Relaxed structures: Pca21 CoAsS(010) on Fd-3m Ge(100)

1 cell of CoAsS(010) on 2 of Ge(100), with [100] along [001]; the film is strained by +2.2% and +2.1% in the plane and −0.6% along its normal. The learned potential PET-MAD placed the film on the substrate, for up to three pairs of terminations. DFT then relaxed up to 6 Å on each side of the interface, with the rest of the substrate held and the rest of the film rigid, and the same atoms of each slab alone.

The interface (16 As, 16 Co, 32 Ge, 4 H and 16 S atoms), relaxed in r2SCAN+rVV10:
84
Lattice="4.0008 4.0008 0 -4.0008 4.0008 0 0 0 57.6" pbc="T T F"
H -1.188 2.007 6.701
H 1.194 2.016 6.696
H -1.188 6.008 6.701
H 1.194 6.016 6.696
Ge 0.005 2.009 7.64
Ge 0.005 6.01 7.64
Ge 0.003 0.008 9.018
Ge 0.003 4.009 9.018
Ge -1.997 4.005 10.427
Ge 2.004 4.005 10.427
Ge -2 2.005 11.848
Ge 2.001 2.005 11.848
Ge 0 2 13.264
Ge 0 6.001 13.264
Ge 0 0 14.679
Ge 0 4.001 14.679
Ge -2 4.001 16.093
Ge 2 4.001 16.093
Ge -2 2 17.508
Ge 2 2 17.508
Ge 0 2 18.922
Ge 0 6.001 18.922
Ge 0 0 20.337
Ge 0 4.001 20.337
Ge -2 4.001 21.751
Ge 2 4.001 21.751
Ge -2 2 23.166
Ge 2 2 23.166
Ge 0.001 2.006 24.528
Ge 0.001 6.004 24.623
Ge 0.009 0.078 26.011
Ge -0.008 3.937 26.019
Ge -2.004 3.987 27.446
Ge 2.012 3.968 27.433
Ge -1.308 6.003 28.789
Ge 1.238 5.966 28.765
S -0.176 3.09 30.469
S -3.146 4.165 30.522
Co 1.754 2.111 30.992
Co -2.129 2.239 31.047
As 2.817 4.147 31.583
As -0.164 5.125 31.629
As 0.799 2.202 33.17
As -2.242 3.181 33.194
Co -0.224 4.237 33.861
Co 3.721 4.194 33.851
S 1.76 5.258 34.456
S -1.295 6.205 34.452
S -0.258 3.271 35.913
S -3.311 4.221 35.911
Co 1.723 2.206 36.514
Co 1.761 6.237 36.514
As 2.791 4.214 37.219
As -0.253 5.171 37.22
As 0.79 2.213 38.672
As -2.252 3.172 38.671
Co -0.239 4.237 39.377
Co 3.723 4.207 39.377
S 1.741 5.273 39.978
S -1.31 6.219 39.977
S -0.258 3.271 41.429
S -3.311 4.221 41.427
Co 1.723 2.206 42.029
Co 1.761 6.237 42.029
As 2.791 4.214 42.735
As -0.253 5.171 42.735
As 0.79 2.213 44.187
As -2.252 3.172 44.186
Co -0.239 4.237 44.892
Co 3.723 4.207 44.892
S 1.741 5.273 45.493
S -1.31 6.219 45.493
S -0.254 3.252 46.945
S -3.291 4.219 46.945
Co 1.707 2.196 47.53
Co -2.234 2.257 47.53
As 2.771 4.219 48.201
As -0.256 5.192 48.202
As 0.781 2.208 49.785
As -2.243 3.185 49.789
Co 3.649 4.159 50.271
Co -0.195 4.316 50.274
S 1.773 5.147 50.911
S -1.185 6.192 50.912

The strained slab of Pca21 CoAsS(010) alone (16 As, 16 Co and 16 S atoms), relaxed in r2SCAN+rVV10:
48
Lattice="4.0008 4.0008 0 -4.0008 4.0008 0 0 0 33.6" pbc="T T F"
S -0.157 3.098 6.563
S -3.118 4.139 6.563
Co 1.714 2.123 7.213
Co -2.143 2.268 7.213
As 2.85 4.166 7.707
As -0.184 5.132 7.708
As 0.808 2.205 9.275
As -2.224 3.173 9.276
Co -0.2 4.234 9.939
Co 3.748 4.181 9.938
S 1.778 5.252 10.549
S -1.271 6.205 10.549
S -0.225 3.257 12.01
S -3.278 4.207 12.009
Co -2.207 2.222 12.611
Co 1.756 2.191 12.611
As 2.824 4.199 13.316
As -0.22 5.157 13.317
As 0.824 2.199 14.769
As -2.218 3.158 14.768
Co -0.205 4.222 15.474
Co 3.756 4.192 15.474
S 1.774 5.258 16.075
S -1.277 6.205 16.075
S -0.225 3.257 17.526
S -3.278 4.207 17.524
Co -2.207 2.222 18.126
Co 1.756 2.191 18.126
As 2.824 4.199 18.832
As -0.22 5.157 18.832
As 0.824 2.199 20.284
As -2.218 3.158 20.283
Co -0.205 4.222 20.989
Co 3.756 4.192 20.989
S 1.774 5.258 21.59
S -1.277 6.205 21.59
S -0.221 3.238 23.042
S -3.258 4.204 23.042
Co -2.201 2.243 23.627
Co 1.74 2.182 23.627
As 2.804 4.205 24.298
As -0.223 5.177 24.299
As 0.815 2.194 25.883
As -2.209 3.17 25.886
Co 3.682 4.145 26.368
Co -0.162 4.301 26.371
S 1.806 5.133 27.008
S -1.152 6.178 27.009
